Relaxed point defects in Pb2CrO5 (C2/m)

Each is one defect in a periodic cell, named by the atoms that it adds and removes. Nearby atoms may have rearranged, and its site needn't be the most stable one. Unless it was free, the lattice is the bulk crystal's, which may come from another functional.

Tl in place of one Pb atom (Cr10O50Pb19Tl, charge -1), loosely relaxed in r2SCAN:
80
Lattice="-6.9971 8.5581 -0.0327 3.9877 8.5581 6.5292 10.0065 2.8527 -6.4638" pbc="T T T"
Pb 4.677 8.538 -5.781
O 7.247 4.394 -4.945
O 7.287 7.045 -4.914
Pb 2.527 11.378 -4.744
O 4.988 5.77 -4.478
O 5.012 11.404 -4.519
Cr 6.612 5.72 -4.212
O 3.11 8.525 -3.873
O 10.091 5.775 -3.797
O 7.081 11.411 -2.787
O -0.02 8.52 -2.689
O 6.911 5.681 -2.584
Cr 3.406 2.838 -2.186
Cr 3.378 8.496 -2.237
Cr 3.366 14.343 -2.196
O 5.031 2.838 -1.891
O 4.995 8.463 -1.934
O 4.987 14.369 -1.904
Pb 0.515 5.663 -1.751
Pb 7.506 8.603 -1.681
Pb 0.532 11.436 -1.732
Pb 7.495 14.222 -1.7
O 2.742 1.505 -1.496
O 2.73 4.153 -1.469
O 9.697 7.107 -1.453
O 2.704 7.17 -1.539
O 2.721 9.826 -1.527
O 9.75 10.101 -1.521
O 9.762 12.758 -1.53
O 2.703 13.014 -1.486
Pb -1.643 8.553 -0.784
Tl 5.143 11.408 -0.82
Pb 5.331 5.717 -0.684
Pb 5.339 17.125 -0.701
O 0.005 1.409 0.039
O -0.016 4.302 0.025
O 0.016 7.116 -0.032
O 6.99 7.127 0.042
O 0.017 9.993 -0.024
O -0.006 12.812 0.013
O 7.094 12.912 0.05
O 6.994 15.693 0.014
O 7.014 18.566 0.036
O 7.098 9.916 0.069
Pb 1.689 8.557 0.678
Pb 8.625 11.42 0.731
Pb 1.656 14.257 0.744
Pb 1.645 2.877 0.758
O -2.715 7.238 1.329
O -2.732 9.889 1.339
O 4.247 7.038 1.484
O -2.745 12.949 1.51
O 4.275 15.768 1.475
O 4.255 18.416 1.494
Pb -0.544 5.754 1.732
O 4.231 10.061 1.652
Pb -0.539 11.375 1.729
O 4.225 12.733 1.659
Pb 6.473 14.241 1.743
Pb 6.494 8.592 1.756
O 1.964 5.715 1.94
O 1.936 11.393 1.986
O 1.993 17.044 2.013
Cr -3.344 8.558 2.1
Cr 3.59 5.728 2.227
Cr 3.627 17.081 2.222
Cr 3.558 11.394 2.318
O 0.158 8.564 2.61
O 7.122 11.406 2.713
O 0.107 14.213 2.667
O -3.122 14.329 3.824
O 3.816 11.393 3.963
Cr 0.416 8.572 4.249
Cr 0.381 14.242 4.298
O 2.037 8.565 4.571
O 2.004 14.258 4.596
Pb 4.517 8.584 4.793
O -0.278 12.923 5.025
O -0.292 15.573 4.982
Pb 2.307 11.399 5.868

Tl in place of one Pb atom (Cr10O50Pb19Tl, charge +1), loosely relaxed in r2SCAN:
80
Lattice="-6.9971 8.5581 -0.0327 3.9877 8.5581 6.5292 10.0065 2.8527 -6.4638" pbc="T T T"
Pb 4.678 8.582 -5.838
O 7.239 4.312 -5.069
O 7.218 6.949 -4.869
Pb 2.445 11.379 -4.769
O 4.94 11.411 -4.747
O 4.932 5.545 -4.616
Cr 6.548 5.573 -4.275
Cr 6.513 11.412 -4.26
O 3.168 8.681 -3.83
O 10.161 5.343 -3.707
O -0.22 8.637 -2.685
O 6.82 5.425 -2.645
O 6.585 11.457 -2.599
Cr 3.628 8.55 -2.253
Cr 3.425 2.834 -2.2
O 5.153 7.955 -2.194
Cr 3.63 14.193 -2.189
O 5.138 14.83 -2.219
O 5.051 2.801 -1.848
Pb 0.494 5.687 -1.701
Pb 7.535 8.45 -1.735
Pb 0.433 11.404 -1.711
Pb 7.484 14.246 -1.72
O 2.78 4.218 -1.61
O 9.624 6.726 -1.452
O 2.638 7.508 -1.465
O 3.57 10.035 -1.497
O 9.718 10.009 -1.538
O 2.699 1.576 -1.428
O 9.626 12.654 -1.419
O 3.603 12.803 -1.263
Pb 5.31 17.129 -0.753
Pb 5.308 5.676 -0.695
Pb -1.693 8.569 -0.692
Tl 5.256 11.337 -0.635
O 6.864 9.939 -0.086
O -0.06 1.401 0.009
O -0.019 4.267 0.03
O -0.033 7.115 0.03
O 6.985 7.123 0.021
O 0.002 9.983 0.007
O 0.018 12.818 -0.008
O 6.723 12.839 0.018
O 6.991 15.674 -0.006
O 6.968 18.542 0.014
Pb 1.633 2.766 0.726
Pb 8.542 11.443 0.673
Pb 1.649 8.508 0.76
Pb 1.666 14.282 0.768
O 4.352 10.43 1.36
O 4.268 7.117 1.467
O -2.82 13.022 1.516
O 4.365 15.923 1.503
O 4.059 18.553 1.529
O -2.766 7.216 1.603
O -2.76 9.875 1.55
Pb -0.54 5.711 1.744
Pb 6.434 8.537 1.741
Pb -0.526 11.415 1.723
Pb 6.412 14.36 1.774
O 1.951 11.543 1.926
O 4.138 13.04 1.923
O 1.926 16.969 1.854
O 1.942 5.931 1.954
Cr 3.571 5.828 2.226
Cr 3.531 17.16 2.204
Cr 3.559 11.564 2.288
O 0.1 14.326 2.645
O 0.075 8.589 2.653
O 7.167 11.282 2.7
O -3.109 14.44 3.815
O 3.79 11.28 3.896
Cr 0.346 8.527 4.286
Cr 0.387 14.253 4.276
O 1.964 8.558 4.59
O 2.01 14.195 4.571
Pb 4.469 8.564 4.799
O -0.312 12.917 4.93
O -0.248 15.565 5.035
Pb 2.262 11.397 5.84

Tl in place of one Pb atom (Cr10O50Pb19Tl, atomic moments summing to 0.9 μB), loosely relaxed in r2SCAN:
80
Lattice="-6.9971 8.5581 -0.0327 3.9877 8.5581 6.5292 10.0065 2.8527 -6.4638" pbc="T T T"
Pb 4.67 8.56 -5.78
O 7.185 4.342 -5.024
O 7.306 6.984 -4.935
Pb 2.487 11.386 -4.76
O 4.971 11.43 -4.69
O 4.965 5.756 -4.528
Cr 6.589 5.665 -4.259
Cr 6.578 11.405 -4.293
O 10.145 5.61 -3.791
O 3.128 8.656 -3.829
O -0.147 8.6 -2.676
O 6.754 11.423 -2.658
O 6.901 5.578 -2.632
Cr 3.447 2.873 -2.208
Cr 3.479 8.531 -2.214
Cr 3.483 14.283 -2.208
O 5.072 8.157 -2.024
O 5.079 14.642 -1.999
O 5.076 2.861 -1.893
Pb 0.5 5.687 -1.729
Pb 7.489 8.547 -1.717
Pb 0.532 11.419 -1.723
Pb 7.506 14.273 -1.722
O 2.755 1.565 -1.497
O 2.787 4.213 -1.532
O 9.603 6.919 -1.464
O 2.596 7.344 -1.499
O 9.709 10.068 -1.495
O 9.719 12.715 -1.489
O 3.149 9.946 -1.436
O 3.137 12.867 -1.437
Pb 5.339 5.697 -0.717
Pb -1.663 8.563 -0.72
Pb 5.329 17.111 -0.722
Tl 5.194 11.413 -0.619
O -0.028 1.411 0.009
O -0.011 4.287 0.017
O -0.021 7.106 0.009
O 6.99 7.137 0.033
O 6.923 9.947 0.016
O 0.032 9.992 -0.017
O 0.044 12.821 -0.012
O 6.936 12.877 0.014
O 6.999 15.683 0.022
O 6.99 18.552 0.028
Pb 1.653 2.829 0.714
Pb 1.672 8.519 0.726
Pb 8.579 11.407 0.673
Pb 1.675 14.296 0.743
O 4.267 7.053 1.487
O -2.747 7.201 1.524
O -2.7 9.862 1.486
O -2.734 12.958 1.502
O 4.31 15.823 1.524
O 4.176 18.474 1.512
O 4.239 10.083 1.618
O 4.259 12.743 1.604
Pb -0.542 5.706 1.747
Pb -0.505 11.407 1.728
Pb 6.438 8.535 1.771
Pb 6.448 14.281 1.768
O 1.979 5.756 1.927
O 1.957 17.019 1.905
O 1.957 11.433 2.003
Cr 3.603 5.736 2.22
Cr 3.575 17.123 2.218
Cr 3.579 11.42 2.304
O 0.109 8.54 2.637
O 7.163 11.419 2.69
O 0.11 14.281 2.656
O -3.109 14.325 3.819
O 3.856 11.427 3.937
Cr 0.384 8.538 4.271
Cr 0.383 14.27 4.291
O 2.005 8.528 4.569
O 2.005 14.268 4.591
Pb 4.493 8.56 4.806
O -0.282 12.941 4.99
O -0.281 15.593 5.003
Pb 2.291 11.41 5.836
